Relaxed structures from a DFT study of Al on Ag's site in Ag (Fm-3m)

They can include metastable forms and reference structures, such as a clean host or a free molecule. Learned potentials proposed many of the starting structures, and made any amorphous part.

A periodic cell (Ag215Al), relaxed in r2SCAN:
216
Lattice="0 12.314 12.314 12.314 0 12.314 12.314 12.314 0" pbc="T T T"
Al 0 0 0
Ag 2.032 2.032 0
Ag 4.099 4.099 0
Ag 6.157 6.157 0
Ag 8.215 8.215 0
Ag 10.282 10.282 0
Ag 2.032 0 2.032
Ag 0 2.032 2.032
Ag 12.314 10.282 2.032
Ag 10.282 12.314 2.032
Ag 4.101 2.051 2.051
Ag 2.051 4.101 2.051
Ag 6.156 4.105 2.052
Ag 4.105 6.156 2.052
Ag 8.209 6.158 2.052
Ag 6.158 8.209 2.052
Ag 10.263 8.213 2.051
Ag 8.213 10.263 2.051
Ag 4.099 0 4.099
Ag 2.051 2.051 4.101
Ag 6.156 2.052 4.105
Ag 0 4.099 4.099
Ag 4.105 4.105 4.105
Ag 8.209 4.105 4.105
Ag 2.052 6.156 4.105
Ag 6.157 6.157 4.104
Ag 10.262 6.158 4.105
Ag 4.105 8.209 4.105
Ag 8.209 8.209 4.105
Ag 12.314 8.215 4.099
Ag 6.158 10.262 4.105
Ag 10.263 10.263 4.101
Ag 14.365 10.263 4.101
Ag 8.215 12.314 4.099
Ag 12.314 12.314 4.119
Ag 10.263 14.365 4.101
Ag 6.157 0 6.157
Ag 4.105 2.052 6.156
Ag 8.209 2.052 6.158
Ag 2.052 4.105 6.156
Ag 6.157 4.104 6.157
Ag 10.262 4.105 6.158
Ag 0 6.157 6.157
Ag 4.104 6.157 6.157
Ag 8.21 6.157 6.157
Ag 12.314 6.157 6.157
Ag 2.052 8.209 6.158
Ag 6.157 8.21 6.157
Ag 10.262 8.209 6.156
Ag 14.366 8.209 6.156
Ag 4.105 10.262 6.158
Ag 8.209 10.262 6.156
Ag 12.314 10.259 6.158
Ag 16.419 10.262 6.156
Ag 6.157 12.314 6.157
Ag 10.259 12.314 6.158
Ag 14.369 12.314 6.158
Ag 8.209 14.366 6.156
Ag 12.314 14.369 6.158
Ag 10.262 16.419 6.156
Ag 8.215 0 8.215
Ag 6.158 2.052 8.209
Ag 10.263 2.051 8.213
Ag 4.105 4.105 8.209
Ag 8.209 4.105 8.209
Ag 12.314 4.099 8.215
Ag 2.052 6.158 8.209
Ag 6.157 6.157 8.21
Ag 10.262 6.156 8.209
Ag 14.366 6.156 8.209
Ag 0 8.215 8.215
Ag 4.105 8.209 8.209
Ag 8.209 8.209 8.209
Ag 12.314 8.209 8.209
Ag 16.419 8.209 8.209
Ag 2.051 10.263 8.213
Ag 6.156 10.262 8.209
Ag 10.261 10.261 8.21
Ag 14.367 10.261 8.21
Ag 18.472 10.262 8.209
Ag 4.099 12.314 8.215
Ag 8.209 12.314 8.209
Ag 12.314 12.314 8.209
Ag 16.419 12.314 8.209
Ag 6.156 14.366 8.209
Ag 10.261 14.367 8.21
Ag 14.367 14.367 8.21
Ag 8.209 16.419 8.209
Ag 12.314 16.419 8.209
Ag 10.262 18.472 8.209
Ag 10.282 0 10.282
Ag 12.314 2.032 10.282
Ag 8.213 2.051 10.263
Ag 6.158 4.105 10.262
Ag 10.263 4.101 10.263
Ag 14.365 4.101 10.263
Ag 4.105 6.158 10.262
Ag 8.209 6.156 10.262
Ag 12.314 6.158 10.259
Ag 16.419 6.156 10.262
Ag 2.051 8.213 10.263
Ag 6.156 8.209 10.262
Ag 10.261 8.21 10.261
Ag 14.367 8.21 10.261
Ag 18.472 8.209 10.262
Ag 0 10.282 10.282
Ag 4.101 10.263 10.263
Ag 8.21 10.261 10.261
Ag 12.314 10.262 10.262
Ag 16.418 10.261 10.261
Ag 20.527 10.263 10.263
Ag 2.032 12.314 10.282
Ag 6.158 12.314 10.259
Ag 10.262 12.314 10.262
Ag 14.366 12.314 10.262
Ag 18.47 12.314 10.259
Ag 4.101 14.365 10.263
Ag 8.21 14.367 10.261
Ag 12.314 14.366 10.262
Ag 16.418 14.367 10.261
Ag 6.156 16.419 10.262
Ag 10.261 16.418 10.261
Ag 14.367 16.418 10.261
Ag 8.209 18.472 10.262
Ag 12.314 18.47 10.259
Ag 10.263 20.527 10.263
Ag 10.282 2.032 12.314
Ag 8.215 4.099 12.314
Ag 12.314 4.119 12.314
Ag 6.157 6.157 12.314
Ag 10.259 6.158 12.314
Ag 14.369 6.158 12.314
Ag 4.099 8.215 12.314
Ag 8.209 8.209 12.314
Ag 12.314 8.209 12.314
Ag 16.419 8.209 12.314
Ag 2.032 10.282 12.314
Ag 6.158 10.259 12.314
Ag 10.262 10.262 12.314
Ag 14.366 10.262 12.314
Ag 18.47 10.259 12.314
Ag 4.119 12.314 12.314
Ag 8.209 12.314 12.314
Ag 12.314 12.314 12.314
Ag 16.419 12.314 12.314
Ag 20.509 12.314 12.314
Ag 6.158 14.369 12.314
Ag 10.262 14.366 12.314
Ag 14.366 14.366 12.314
Ag 18.47 14.369 12.314
Ag 8.209 16.419 12.314
Ag 12.314 16.419 12.314
Ag 16.419 16.419 12.314
Ag 10.259 18.47 12.314
Ag 14.369 18.47 12.314
Ag 12.314 20.509 12.314
Ag 10.263 4.101 14.365
Ag 8.209 6.156 14.366
Ag 12.314 6.158 14.369
Ag 6.156 8.209 14.366
Ag 10.261 8.21 14.367
Ag 14.367 8.21 14.367
Ag 4.101 10.263 14.365
Ag 8.21 10.261 14.367
Ag 12.314 10.262 14.366
Ag 16.418 10.261 14.367
Ag 6.158 12.314 14.369
Ag 10.262 12.314 14.366
Ag 14.366 12.314 14.366
Ag 18.47 12.314 14.369
Ag 8.21 14.367 14.367
Ag 12.314 14.366 14.366
Ag 16.418 14.367 14.367
Ag 20.527 14.365 14.365
Ag 10.261 16.418 14.367
Ag 14.367 16.418 14.367
Ag 18.472 16.419 14.366
Ag 12.314 18.47 14.369
Ag 16.419 18.472 14.366
Ag 14.365 20.527 14.365
Ag 10.262 6.156 16.419
Ag 8.209 8.209 16.419
Ag 12.314 8.209 16.419
Ag 6.156 10.262 16.419
Ag 10.261 10.261 16.418
Ag 14.367 10.261 16.418
Ag 8.209 12.314 16.419
Ag 12.314 12.314 16.419
Ag 16.419 12.314 16.419
Ag 10.261 14.367 16.418
Ag 14.367 14.367 16.418
Ag 18.472 14.366 16.419
Ag 12.314 16.419 16.419
Ag 16.419 16.419 16.419
Ag 20.523 16.419 16.419
Ag 14.366 18.472 16.419
Ag 18.471 18.471 16.418
Ag 16.419 20.523 16.419
Ag 10.262 8.209 18.472
Ag 8.209 10.262 18.472
Ag 12.314 10.259 18.47
Ag 10.259 12.314 18.47
Ag 14.369 12.314 18.47
Ag 12.314 14.369 18.47
Ag 16.419 14.366 18.472
Ag 14.366 16.419 18.472
Ag 18.471 16.418 18.471
Ag 16.418 18.471 18.471
Ag 20.523 18.471 18.471
Ag 18.471 20.523 18.471
Ag 10.263 10.263 20.527
Ag 12.314 12.314 20.509
Ag 14.365 14.365 20.527
Ag 16.419 16.419 20.523
Ag 18.471 18.471 20.523
Ag 20.523 20.523 20.523
